Relaxed structures: amorphous SiO2/HfO2 with an oxide layer of 50% Tc and 50% Ti

Each slab has the added oxide between SiO2 below and HfO2 above. Learned potentials melted, quenched and relaxed it. DFT then relaxed only its middle, for up to 12 steps.

A slab (Hf24O118Si24Tc4Ti4), relaxed in r2SCAN:
174
Lattice="10.5 0 0 0 10.5 0 0 0 30" pbc="T T F"
O 1.223 1.496 5.103
O 0.797 4.043 5.096
O 8.543 4.627 5.072
O 10.306 6.548 5.094
O 5.775 4.204 5.333
O 3.434 2.932 5.387
O 0.224 9.252 5.432
Si 10.056 5 5.576
Si 1.808 2.898 5.712
Si 1.114 0.074 5.884
Si 7.151 4.893 5.896
O 6.842 6.506 5.928
O 2.092 7.518 5.924
O 2.669 10.062 5.938
Si 0.482 7.724 5.976
O 4.549 8.046 6.234
Si 4.738 3.371 6.29
Si 3.081 8.616 6.572
Si 5.918 7.465 6.865
O 5.706 2.26 7.06
O 10.038 4.964 7.207
O 0.391 0.531 7.252
O 1.788 3.089 7.349
O 7.397 4.171 7.343
O 6.677 8.809 7.347
O 8.363 1.619 7.437
O 4.088 4.281 7.486
O 0.072 7.45 7.551
Si 7.131 2.637 7.827
Si 9.507 0.617 8.06
O 2.691 8.867 8.137
Si 2.647 4.184 8.222
O 1.87 5.605 8.211
Si 0.286 5.98 8.232
O 5.611 6.534 8.157
O 8.942 9.605 8.165
Si 7.537 9.067 8.692
O 6.879 2.826 9.418
O 9.794 1.089 9.576
O 2.945 3.418 9.584
O 6.865 10.31 9.561
Si 5.78 7.135 9.66
O 7.305 7.801 9.651
Si 2.992 8.598 9.722
O 0.035 5.905 9.835
O 4.582 8.217 9.864
O 2.126 7.409 10.435
O 2.701 10.081 10.361
Si 9.958 1.921 10.925
O 5.81 6.122 10.86
Si 7.312 2.982 10.973
O 8.928 3.13 11.042
Si 2.319 3.237 11.047
Si 1.179 6.183 11.043
O 9.774 8.744 10.979
Si 6.445 0.143 11.08
O 0.903 2.482 11.086
O 2.042 4.803 11.431
O 4.941 0.013 11.498
Si 3.363 0.377 11.627
O 7.039 1.518 11.588
O 3.237 2.021 11.692
O 6.649 4.072 11.915
O 7.341 9.555 12.044
O 9.686 0.749 12.143
Si 6.6 5.681 12.224
Tc 9.115 9.548 12.264
O 0.438 6.588 12.392
O 8.05 6.295 12.481
O 2.796 10.086 12.902
O 5.569 6.077 13.406
O 9.447 8.683 13.645
Hf 9.611 6.037 13.827
O 5.625 2.151 13.899
O 10.058 4.171 13.999
O 0.491 0.047 14.462
O 3.899 7.931 14.451
Si 5.31 7.078 14.64
Ti 3.344 9.668 14.597
O 3.004 1.366 14.762
O 6.536 8.182 14.765
O 5.005 10.252 14.852
O 8.099 5.17 15.028
O 9.35 2.067 15.076
Tc 4.462 2.267 15.111
O 4.022 3.879 15.128
Tc 8.903 3.621 15.559
O 0.056 6.606 15.587
Si 6.289 9.553 15.64
O 7.389 0.194 15.796
O 5.169 6.239 16.019
Tc 0.662 0.036 16.138
O 7.375 3.066 16.313
O 2.29 9.706 16.3
O 2.339 5.064 16.648
O 5.042 1.825 16.727
O 0.874 1.543 16.829
O 9.881 9.597 16.826
O 9.898 4.025 16.931
Ti 0.952 6.171 17.051
O 5.811 9.209 17.121
Ti 3.834 6.034 17.219
O 2.499 7.376 17.211
Hf 6.992 1.361 17.437
O 8.549 2.031 18.491
O 0.416 7.444 18.489
O 4.529 7.296 18.633
O 3.98 4.861 18.703
O 7.784 10.135 18.733
O 0.858 5.001 18.843
O 7.806 7.613 18.782
Hf 2.538 8.68 18.793
O 8.122 4.831 18.941
Hf 9.456 8.811 19.035
O 0.895 9.945 18.957
O 4.164 9.852 19.011
Hf 6.093 8.765 19.067
Hf 9.663 3.631 19.189
O 6.102 1.569 19.315
O 1.108 2.515 19.304
Ti 2.544 3.787 19.373
O 3.604 2.541 20.006
Hf 7.897 1.022 20.301
Hf 7.79 6.162 20.325
O 2.486 7.444 20.329
Hf 4.437 0.797 20.37
Hf 0.737 0.888 20.408
Hf 4.491 6.107 20.378
Hf 0.703 6.347 20.404
O 6.045 7.413 20.608
O 9.55 7.497 20.612
O 9.517 2.205 20.733
O 9.508 10.149 20.715
O 2.539 4.883 20.867
O 6.053 4.929 20.864
O 9.699 4.919 20.897
O 6.156 10.139 20.86
O 2.545 10.474 20.89
O 0.824 0.845 22.513
O 4.33 0.841 22.508
O 7.835 0.842 22.508
O 0.833 6.097 22.522
O 4.34 6.096 22.514
O 7.834 6.094 22.517
O 0.831 3.571 22.711
O 4.334 3.568 22.699
O 7.833 3.567 22.708
O 0.829 8.816 22.714
O 4.33 8.816 22.707
O 7.833 8.814 22.709
Hf 2.584 4.687 22.998
Hf 6.084 4.685 22.996
Hf 9.581 4.686 23.003
Hf 2.58 9.933 22.997
Hf 6.082 9.93 22.991
Hf 9.58 9.934 22.997
Hf 0.83 2.098 24.098
Hf 4.332 2.098 24.09
Hf 7.831 2.094 24.094
Hf 0.831 7.35 24.107
Hf 4.333 7.347 24.1
Hf 7.831 7.346 24.104
O 2.58 0.806 24.464
O 6.083 0.802 24.46
O 9.578 0.803 24.471
O 2.585 3.247 24.52
O 6.079 3.244 24.52
O 9.579 3.245 24.528
O 2.59 6.055 24.472
O 6.083 6.052 24.473
O 9.581 6.054 24.479
O 2.581 8.498 24.528
O 6.081 8.496 24.524
O 9.579 8.497 24.532

A slab (Hf24O118Si24Tc4Ti4), relaxed in r2SCAN:
174
Lattice="10.5 0 0 0 10.5 0 0 0 31" pbc="T T F"
O 5.078 5.465 5.437
O 4.267 8.167 5.383
O 4.216 2.88 5.511
O 3.462 0.288 5.626
O 9.48 2.924 5.823
O 1.594 2.156 5.905
O 6.843 3.628 5.875
O 1.657 8.867 6.022
Si 5.261 3.991 6.136
Si 5.203 6.975 6.062
Si 3.259 9.254 6.133
Si 3.172 1.799 6.182
O 6.788 7.422 6.165
O 10.28 0.239 6.258
O 8.656 5.58 6.346
Si 8.335 3.964 6.45
O 9.494 8.159 6.394
Si 0.085 1.847 6.454
Si 0.212 9.227 6.745
Si 8.275 7.118 6.826
O 4.516 6.729 7.502
O 4.916 3.97 7.749
O 3.715 9.208 7.704
O 3.427 1.845 7.793
O 8.313 3.641 8.031
O 0.013 2.103 8.056
O 8.092 7.309 8.447
O 0.502 9.185 8.364
Si 3.869 7.798 8.501
Si 4.4 2.756 8.722
Si 9.313 2.744 8.924
O 2.362 7.375 8.929
O 5.733 1.923 9.117
O 8.316 1.568 9.517
Si 1.077 8.224 9.514
O 6.599 10.04 9.648
O 4.985 7.927 9.652
Si 6.827 1.112 9.966
O 3.736 3.394 10.025
Si 8.65 7.128 9.959
O 10.248 7.492 10.062
O 9.959 3.478 10.211
O 1.861 1.265 10.439
O 8.649 5.641 10.529
Si 6.14 8.724 10.467
O 7.535 7.944 10.808
O 1.649 9.117 10.778
Si 9.472 4.524 11.36
O 6.526 1.323 11.545
Tc 1.223 0.227 11.578
O 10.107 0.621 11.603
Si 4.138 3.72 11.558
O 5.658 4.312 11.683
O 5.359 9.049 11.819
O 2.991 4.731 12.05
O 0.293 5.04 12.149
O 8.323 3.914 12.332
O 4.177 2.311 12.411
Si 5.609 1.603 12.858
Si 6.805 4.149 12.866
O 2.053 0.705 13.042
Si 1.691 4.971 13.009
O 0.415 9.164 13.217
Si 5.09 9.141 13.396
O 5.265 0.245 13.662
O 6.394 2.78 13.678
O 6.751 5.507 13.722
O 8.337 10.034 13.698
O 1.95 6.388 13.764
O 3.601 8.588 13.784
O 1.619 3.666 13.964
O 6.145 8.153 14.142
O 9.043 7.451 14.302
Tc 9.565 9.046 14.286
Ti 2.1 1.998 14.551
Si 6.002 6.604 14.648
Si 3.092 7.226 14.589
O 4.412 6.265 14.666
O 0.81 1.34 15.511
O 3.531 1.793 15.576
O 9.993 9.556 15.937
O 2.568 7.647 16.047
O 6.64 6.534 16.109
O 5.615 0.237 16.245
O 2.438 4.634 16.516
O 6.819 4.033 16.806
Ti 0.481 0.306 17.106
O 7.437 8.764 17.074
O 2.283 10.218 17.244
O 7.867 0.968 17.311
Hf 3.855 0.917 17.356
Si 6.764 5.578 17.396
Tc 6.652 10.141 17.554
O 0.387 6.777 17.836
Ti 7.07 2.613 17.854
Hf 1.919 7.959 17.892
O 2.712 2.547 18.041
O 10.442 1.664 18.078
O 4.828 9.625 18.112
Tc 2.349 4.306 18.151
O 8.123 5.768 18.214
O 5.46 5.759 18.325
O 5.406 2.066 18.381
O 0.374 9.379 18.467
O 0.688 4.218 18.675
O 2.847 6.041 18.657
Hf 9.732 6.132 19.283
O 7.839 2.967 19.381
O 6.739 10.213 19.392
O 3.058 8.331 19.638
O 3.596 4.115 19.652
Hf 10.007 2.476 19.898
O 8.621 7.81 19.9
O 3.812 0.729 19.969
Ti 4.599 5.815 19.988
O 9.165 0.566 20.136
Hf 4.839 9.34 20.204
Hf 10.056 9.235 20.287
Hf 4.726 2.612 20.403
O 9.5 4.428 20.433
O 5.673 7.436 20.414
O 0.549 7.245 20.555
O 5.775 4.556 20.743
O 1.124 1.96 20.779
O 6.362 2.168 21.42
Hf 7.684 4.046 21.409
Hf 7.621 0.619 21.487
Hf 2.398 0.721 21.523
Hf 2.245 7.762 21.465
Hf 7.37 7.779 21.503
O 1.101 9.619 21.474
O 3.548 6.233 21.601
O 6.251 9.595 21.697
O 8.859 2.387 21.921
O 8.143 5.96 21.923
O 3.599 9.382 21.932
O 3.623 2.316 21.997
O 8.774 9.327 21.987
O 2.345 0.672 23.603
O 7.595 0.669 23.604
O 2.345 4.17 23.605
O 7.593 4.172 23.605
O 2.345 7.671 23.602
O 7.595 7.667 23.602
O 4.873 0.672 23.804
O 10.125 0.668 23.803
O 4.873 4.174 23.803
O 10.123 4.166 23.804
O 4.874 7.672 23.801
O 10.123 7.669 23.801
Hf 3.762 2.422 24.088
Hf 9.012 2.417 24.089
Hf 3.761 5.923 24.088
Hf 9.012 5.918 24.088
Hf 3.762 9.421 24.088
Hf 9.013 9.42 24.088
Hf 1.101 0.667 25.191
Hf 6.348 0.67 25.19
Hf 1.099 4.166 25.191
Hf 6.347 4.171 25.191
Hf 1.098 7.667 25.189
Hf 6.35 7.67 25.189
O 2.396 2.419 25.561
O 5.202 2.424 25.616
O 7.643 2.419 25.56
O 10.455 2.417 25.616
O 2.396 5.921 25.562
O 5.205 5.924 25.615
O 7.647 5.922 25.562
O 10.456 5.918 25.613
O 2.396 9.419 25.561
O 5.204 9.42 25.615
O 7.645 9.422 25.559
O 10.455 9.418 25.615

A slab (Hf24O118Si24Tc4Ti4), relaxed in r2SCAN:
174
Lattice="10.5 0 0 0 10.5 0 0 0 31" pbc="T T F"
O 6.141 0.869 5.456
O 5.346 5.989 5.634
O 4.824 8.987 5.576
O 8.602 1.873 5.742
O 6.362 3.542 5.682
O 3.577 0.885 6.076
Si 7.016 2.098 6.082
Si 4.957 0.007 6.184
O 0.947 1.643 6.216
O 10.083 3.88 6.205
Si 5.143 7.518 6.244
O 1.465 5.712 6.31
O 9.335 6.486 6.266
Si 9.977 2.309 6.551
Si 5.979 4.816 6.612
O 6.708 7.78 6.724
Si 10.425 5.354 6.762
Si 2.174 0.802 6.896
O 1.809 9.721 6.868
Si 7.979 6.825 7.142
O 3.753 7.246 7.107
O 7.331 5.355 7.331
Si 2.366 6.455 7.461
O 6.782 2.084 7.695
O 5.356 10.391 7.781
O 5.014 4.557 7.892
O 1.222 7.476 8.006
O 9.706 1.882 8.098
Si 1.21 9.049 8.216
O 10.347 5.186 8.377
O 2.41 1.189 8.492
O 8.545 7.534 8.462
O 10.334 9.829 8.491
Si 6.513 0.741 8.552
O 2.702 5.34 8.588
O 7.905 10.429 8.571
Si 9.359 0.531 8.932
Si 4.13 4.897 9.209
O 2.142 9.374 9.519
Si 2.423 0.415 9.915
Si 10.431 4.763 9.927
O 4.685 6.199 10.008
Si 9.034 7.071 9.978
O 6.126 1.208 10.088
O 3.943 3.64 10.149
O 0.046 7.69 10.235
O 0.216 3.229 10.266
O 9.008 5.456 10.313
O 9.281 0.72 10.541
O 3.808 0.519 10.649
O 1.355 1.045 10.942
O 1.074 5.462 10.852
Si 1.078 7.003 11.338
Si 5.106 1.084 11.38
O 8.269 7.505 11.365
O 7.263 9.72 11.395
Si 0.977 2.505 11.52
Si 4.153 6.668 11.475
O 2.661 7.341 11.478
Si 3.817 3.675 11.775
Si 8.514 0.16 11.853
O 5.175 7.837 11.939
O 2.307 3.226 12.109
O 4.877 2.503 12.172
O 4.114 5.215 12.292
Si 6.134 9.073 12.394
O 5.306 10.465 12.572
O 8.059 1.462 12.743
O 10.447 2.469 12.739
O 0.28 7.273 12.725
O 9.404 9.668 12.803
Ti 9.061 7.866 12.936
Si 9.07 2.449 13.574
O 6.925 8.471 13.698
O 8.547 3.891 14.004
O 8.77 6.476 14.27
O 1.745 1.103 14.632
O 0.419 4.663 14.79
O 9.458 1.621 14.961
O 4.778 0.967 15.176
Tc 9.439 5.202 15.326
Ti 6.434 8.263 15.597
Tc 0.513 1.087 15.771
O 7.118 10.155 15.967
O 4.758 8.526 16.287
O 0.297 9.995 16.301
Tc 5.932 0.871 16.368
O 7.085 6.976 16.363
O 6.644 2.43 16.602
O 8.716 4.119 16.563
O 9.989 6.309 16.595
O 0.885 2.171 17.012
O 2.263 4.959 16.985
O 3.58 2.594 17.215
O 1.854 7.665 17.262
Hf 3.49 8.545 17.794
O 9.145 8.643 17.834
O 5.218 0.37 17.854
O 8.875 1.167 17.889
Tc 3.334 4.088 17.92
Ti 0.154 7.664 17.932
O 2.443 10.293 17.914
O 4.903 4.864 17.998
Hf 8.191 2.926 18.136
Hf 9.272 10.156 19.119
O 9.748 3.619 19.334
O 4.06 7.061 19.32
O 0.64 9.041 19.278
O 7.29 4.47 19.439
O 6.856 1.985 19.524
O 0.014 6.616 19.509
Ti 2.091 0.134 19.628
O 2.781 3.98 19.613
O 3.969 9.466 19.606
O 7.245 9.8 19.622
O 0.384 1.019 19.82
Hf 5.601 5.829 19.83
O 7.304 6.932 19.808
O 3.631 1.388 19.892
Hf 5.525 0.34 20.035
Hf 8.911 5.545 20.137
O 5.277 4.197 21.011
Hf 10.4 2.609 21.052
Hf 0.416 8.088 21.134
O 9.217 9.324 21.068
Hf 3.688 2.849 21.2
Hf 7.122 3.078 21.201
Hf 3.749 8.171 21.186
Hf 7.372 8.432 21.191
O 2.052 9.489 21.238
O 5.548 9.424 21.505
O 8.776 1.648 21.603
O 8.867 4.209 21.597
O 5.389 6.844 21.617
O 5.464 1.706 21.672
O 1.844 2.193 21.671
O 2.046 6.939 21.651
O 9.04 6.903 21.685
O 0.188 2.856 23.315
O 3.682 2.859 23.313
O 7.19 2.856 23.312
O 0.187 8.105 23.31
O 3.682 8.108 23.31
O 7.19 8.106 23.307
O 0.191 0.329 23.504
O 3.69 0.333 23.504
O 7.191 0.331 23.505
O 0.193 5.578 23.506
O 3.69 5.582 23.505
O 7.192 5.58 23.499
Hf 5.441 1.448 23.796
Hf 8.942 1.447 23.797
Hf 1.94 1.45 23.797
Hf 1.94 6.699 23.796
Hf 5.442 6.698 23.791
Hf 8.943 6.697 23.792
Hf 0.191 4.112 24.899
Hf 3.69 4.115 24.896
Hf 7.192 4.114 24.892
Hf 0.19 9.361 24.894
Hf 3.689 9.364 24.894
Hf 7.191 9.36 24.892
O 1.941 0.014 25.323
O 5.44 0.012 25.322
O 8.941 0.01 25.324
O 1.939 2.823 25.269
O 5.439 2.823 25.264
O 8.941 2.82 25.267
O 1.943 5.265 25.326
O 5.443 5.263 25.319
O 8.939 5.263 25.321
O 1.938 8.072 25.265
O 5.44 8.072 25.259
O 8.94 8.069 25.262

A slab (Hf24O118Si24Tc4Ti4), relaxed in r2SCAN:
174
Lattice="10.5 0 0 0 10.5 0 0 0 31" pbc="T T F"
O 1.266 4.502 5.414
O 0.423 7.21 5.523
O 9.204 5.132 5.591
O 2.024 1.841 5.74
O 6.231 4.824 5.779
O 7.524 7.031 5.848
O 1.295 9.807 5.807
O 6.347 9.361 5.929
Si 0.225 5.643 5.979
O 9.134 9.117 5.962
O 3.734 3.728 6.123
Si 2.143 3.384 6.243
Si 7.704 5.474 6.186
Si 0.193 8.676 6.247
O 3.873 10.435 6.331
Si 7.675 8.526 6.409
Si 2.305 0.413 6.473
Si 4.957 4.532 6.808
Si 5.14 9.681 7.004
O 4.251 5.845 7.446
O 0.579 5.734 7.573
O 7.866 5.01 7.734
O 4.654 8.32 7.744
O 1.551 3.405 7.785
O 0.396 8.59 7.839
O 5.615 3.677 8.024
O 7.579 8.41 8.035
O 2.048 0.667 8.057
O 5.914 10.472 8.206
O 7.849 2.363 8.474
Si 4.088 7.032 8.533
Si 7.139 3.821 8.554
Si 1.022 4.642 8.697
O 2.556 7.418 8.884
Si 7.001 9.549 9.029
Si 1.189 8.236 9.187
O 8.221 0.01 9.443
Si 2.036 0.648 9.684
O 10.208 4.696 9.678
Si 7.721 1.488 9.815
O 2.215 4.837 9.799
O 4.834 6.58 9.892
O 1.689 9.577 9.979
O 3.423 1.465 10.106
O 7.149 4.251 10.099
O 0.176 7.368 10.089
O 6.159 1.463 10.27
O 6.546 8.797 10.392
O 0.963 1.463 10.614
Si 10.163 5.979 10.728
Si 4.737 1.119 10.974
O 8.658 2.036 10.964
O 4.46 10.033 11.138
O 8.638 6.157 11.21
Si 2.132 4.823 11.445
Si 7.513 5.012 11.466
Si 4.802 6.343 11.504
Si 5.631 9.09 11.7
O 0.758 5.597 11.878
O 3.457 5.585 11.962
O 6.109 5.553 12.01
O 2.082 3.341 12.071
Si 1.152 2.004 12.156
O 4.93 7.764 12.258
O 5.049 1.686 12.481
Si 8.684 2.515 12.49
O 8.144 4.029 12.576
O 10.24 2.405 12.878
O 6.394 9.917 12.866
O 1.808 0.909 13.141
Si 6.204 0.956 13.404
O 7.684 1.616 13.372
O 8.95 7.532 13.99
O 10.417 9.819 14.262
O 5.729 1.012 14.925
Ti 1.507 0.52 14.955
O 0.933 7.236 14.964
Tc 10.099 8.25 14.967
O 9.721 4.282 15.447
O 3.205 1.065 15.514
O 0.955 1.966 15.859
O 1.494 9.701 16.344
O 4.216 3.458 16.414
Ti 5.153 0.305 16.479
O 4.356 9.25 16.484
O 9.34 8.346 16.598
O 1.687 4.19 16.744
O 6.896 4.33 16.67
Ti 2.655 2.299 16.755
Tc 10.463 4.068 16.915
O 6.851 10.264 16.999
O 4.869 6.088 17.09
Tc 5.354 4.503 17.276
Hf 2.818 9.235 17.748
O 3.94 1.151 17.838
O 9.739 2.716 17.782
O 10.088 5.492 17.868
Hf 8.07 9.157 17.954
O 2.661 7.413 18.312
O 1.758 2.124 18.439
O 6.77 2.005 18.463
O 6.98 7.559 18.537
O 5.288 4.066 18.969
O 9.462 10.263 18.988
Hf 0 1.478 19.41
O 4.16 9.61 19.433
O 1.658 10.228 19.438
O 7.163 10.148 19.625
Hf 3.123 1.23 19.819
O 1.613 5.199 19.796
O 8.254 5.292 19.838
Hf 10.213 6.111 19.946
Tc 6.827 1.427 20.021
Hf 2.983 6.713 20.112
Ti 6.955 6.765 20.13
O 5.026 6.216 20.163
O 10.225 3.5 20.284
O 8.887 7.731 20.3
O 5.124 1.097 20.367
O 8.591 1.763 20.568
O 1.032 7.581 20.571
O 3.478 3.075 20.718
O 1.334 1.788 20.924
O 6.582 2.977 21.132
Hf 4.999 4.424 21.201
Hf 4.967 9.461 21.25
Hf 1.587 3.805 21.269
Hf 8.46 3.918 21.301
O 6.6 8.162 21.324
Hf 1.576 9.345 21.317
Hf 8.4 9.443 21.26
O 3.358 8.152 21.479
O 3.217 0.152 21.768
O 3.193 5.295 21.816
O 6.807 5.333 21.824
O 10.164 5.33 21.816
O 10.23 10.19 21.752
O 6.789 0.161 21.891
O 1.488 4.126 23.435
O 4.992 4.118 23.438
O 8.488 4.121 23.435
O 1.483 9.372 23.434
O 4.99 9.369 23.44
O 8.48 9.372 23.438
O 1.489 1.396 23.636
O 4.989 1.393 23.643
O 8.486 1.397 23.638
O 1.486 6.649 23.62
O 4.986 6.643 23.628
O 8.484 6.646 23.624
Hf 3.236 0.282 23.93
Hf 6.737 0.279 23.931
Hf 10.236 0.282 23.924
Hf 3.234 5.529 23.918
Hf 6.736 5.527 23.918
Hf 10.235 5.531 23.913
Hf 1.489 2.868 25.02
Hf 4.99 2.864 25.025
Hf 8.49 2.867 25.022
Hf 1.485 8.113 25.014
Hf 4.987 8.11 25.018
Hf 8.485 8.111 25.017
O 3.236 4.156 25.39
O 6.74 4.155 25.393
O 10.237 4.157 25.386
O 3.233 6.96 25.444
O 6.735 6.958 25.445
O 10.236 6.961 25.44
O 3.231 9.4 25.392
O 6.734 9.399 25.398
O 10.231 9.402 25.389
O 3.238 1.716 25.457
O 6.74 1.714 25.459
O 10.24 1.716 25.451

A slab (Hf24O118Si24Tc4Ti4), relaxed in r2SCAN:
174
Lattice="10.5 0 0 0 10.5 0 0 0 31" pbc="T T F"
O 4.432 2.27 5.36
O 1.666 3.479 5.476
O 6.175 0.134 5.645
O 9.395 3.806 5.704
O 7.003 2.709 5.777
O 8.606 9.774 6.029
Si 5.783 1.675 6.087
Si 3.135 2.977 6.093
O 7.207 5.324 6.32
O 6.801 7.912 6.302
Si 0.353 3.848 6.428
Si 7.929 3.869 6.43
O 0.163 8.031 6.351
Si 7.053 9.508 6.471
O 0.58 0.2 6.585
O 3.737 4.37 6.658
O 2.503 6.864 6.804
Si 10.016 9.482 6.768
O 0.433 5.36 7.045
O 2.725 1.775 7.098
Si 6.63 6.561 7.207
Si 0.928 6.899 7.258
Si 3.577 5.791 7.404
O 5.041 6.431 7.495
Si 1.262 1.297 7.588
O 0.365 2.667 7.575
O 5.627 1.62 7.721
O 8.175 3.65 8.017
O 6.676 9.743 8.044
O 9.646 9.429 8.336
O 7.392 6.573 8.651
Si 6.426 0.661 8.779
O 2.892 5.455 8.835
O 0.65 7.372 8.813
O 1.536 0.612 9.017
O 7.923 1.244 9.042
Si 8.076 2.81 9.378
Si 10.25 8.508 9.514
Si 7.985 6.765 10.141
O 5.748 0.672 10.251
O 9.415 3.047 10.256
O 6.71 3.12 10.277
O 8.979 5.528 10.333
O 8.906 8.069 10.27
Si 3.166 5.645 10.427
O 0.759 9.217 10.536
Si 1.359 0.202 10.566
O 4.712 6.013 10.645
O 2.027 6.662 11.05
O 2.798 0.339 11.302
Si 6.078 1.939 11.255
Si 9.454 4.325 11.251
O 6.977 6.827 11.389
O 0.292 0.999 11.504
O 2.83 4.536 11.637
O 0.332 4.657 11.965
Si 5.512 6.513 11.97
O 4.724 2.254 12.074
Si 1.635 5.552 12.215
O 7.254 1.624 12.352
O 4.811 7.904 12.413
O 8.433 4.026 12.452
O 10.209 7.69 12.5
Ti 3.444 1.124 12.788
Si 0.305 0.977 13.131
Si 8.149 2.647 13.245
O 5.562 5.441 13.211
O 2.338 8.632 13.185
O 1.78 1.518 13.554
O 9.552 1.896 13.615
Si 3.943 8.636 13.558
O 4.286 10.23 13.619
O 1.525 6.291 13.658
Tc 0.645 8.1 13.799
O 0.148 9.954 13.784
O 7.253 3.282 14.451
O 3.879 2.356 14.846
Ti 6.279 4.764 14.77
O 4.26 7.81 14.91
O 10.14 7.62 15.111
O 7.17 6.144 15.396
O 1.935 8.688 15.83
O 8.306 1.512 15.924
O 8.384 9.221 15.855
O 5.436 3.929 16.364
Ti 8.316 7.193 16.425
Ti 3.292 7.356 16.392
Tc 4.096 2.046 16.492
O 1.934 6.095 16.555
O 5.514 1.217 16.699
Tc 8.719 0.154 16.79
O 2.86 0.902 16.924
O 9.356 5.87 16.997
O 10.45 0.259 17.201
O 4.453 6.12 17.221
Hf 1.664 9.585 17.519
Si 4.741 4.638 17.678
O 3.538 3.386 17.757
Hf 0.585 6.058 17.891
O 7.521 7.761 17.862
O 3.449 8.52 17.869
O 0.386 8.096 18.037
O 7.748 0.159 18.159
O 0.469 3.821 18.374
O 5.131 4.498 19.235
O 9.681 1.617 19.581
O 1.927 1.685 19.62
O 1.731 6.515 19.6
O 5.663 9.534 19.608
O 5.202 1.708 19.688
O 1.962 9.428 19.675
Tc 0.392 2.855 19.826
O 9.238 6.759 19.771
O 5.595 7.068 19.798
Hf 7.336 8.3 19.872
Hf 4.04 8.425 19.887
O 9.161 9.367 19.855
Hf 3.796 2.985 20.113
Hf 0.259 8.214 20.202
O 1.874 3.865 20.584
O 9.941 3.986 20.781
O 7.274 4.549 21.088
Hf 5.669 0.496 21.18
Hf 5.662 5.622 21.17
Hf 2.038 0.34 21.315
Hf 9.01 0.384 21.319
Hf 8.862 5.639 21.348
Hf 2.237 5.692 21.363
O 7.32 9.717 21.423
O 3.857 9.814 21.362
O 4.01 4.512 21.489
O 3.714 7.092 21.594
O 7.42 1.662 21.736
O 0.408 1.758 21.726
O 7.363 7.066 21.698
O 0.368 9.678 21.66
O 3.703 1.8 21.768
O 0.397 6.802 21.784
O 2.094 0.602 23.398
O 5.595 0.606 23.398
O 9.101 0.602 23.399
O 2.093 5.852 23.399
O 5.592 5.855 23.397
O 9.101 5.854 23.399
O 2.093 3.131 23.594
O 5.59 3.133 23.591
O 9.091 3.131 23.596
O 2.09 8.38 23.598
O 5.59 8.382 23.595
O 9.087 8.38 23.597
Hf 0.342 2.017 23.882
Hf 3.841 2.019 23.882
Hf 7.34 2.021 23.883
Hf 0.339 7.267 23.885
Hf 3.839 7.27 23.884
Hf 7.338 7.269 23.885
Hf 2.093 4.604 24.983
Hf 5.59 4.605 24.982
Hf 9.094 4.604 24.983
Hf 2.091 9.855 24.984
Hf 5.59 9.855 24.983
Hf 9.091 9.854 24.984
O 0.342 0.648 25.356
O 3.84 0.65 25.355
O 7.342 0.649 25.353
O 0.342 3.458 25.406
O 3.843 3.458 25.408
O 7.339 3.459 25.407
O 0.343 5.899 25.358
O 3.84 5.9 25.356
O 7.342 5.898 25.354
O 0.338 8.708 25.408
O 3.841 8.71 25.409
O 7.336 8.708 25.411
